Relaxed point defects in Ca6Cu23 (Fm-3m)

Each is one defect in a periodic cell, named by the atoms that it adds and removes. Nearby atoms may have rearranged, and its site needn't be the most stable one. Unless it was free, the lattice is the bulk crystal's, which may come from another functional.

One interstitial H atom (Ca6Cu23H), relaxed in r2SCAN with the lattice free:
30
Lattice="6.0404 0 -6.0404 -6.0404 -6.0404 0 0 6.0404 -6.0404" pbc="T T T"
Cu 2.134 2.132 -9.957
Cu 3.911 3.909 -9.957
Ca 0.003 0 -9.53
Cu 3.911 2.132 -8.18
Cu 2.134 3.909 -8.18
Cu -1.488 -1.491 -7.539
Cu 1.494 -1.491 -7.539
Cu -1.488 1.491 -7.539
Cu 1.494 1.491 -7.539
Ca 0.003 -3.482 -6.048
Ca -3.48 0 -6.048
Cu 0.003 0 -6.048
Ca 3.485 0 -6.048
Cu 3.023 3.021 -6.048
Ca 0.003 3.483 -6.048
Cu -1.488 -1.491 -4.557
Cu 1.494 -1.491 -4.557
Cu -1.488 1.491 -4.557
Cu 1.494 1.491 -4.557
Cu -2.129 -3.908 -3.916
Cu -3.906 -2.131 -3.916
Cu 0.003 -3.02 -3.028
Cu -3.018 0 -3.028
Cu 3.023 0 -3.028
Cu 0.003 3.021 -3.028
Ca 0.003 0 -2.566
Cu -3.906 -3.908 -2.139
Cu -2.129 -2.131 -2.139
Cu -3.018 -3.02 -0.008
H 0.003 0 -0.008
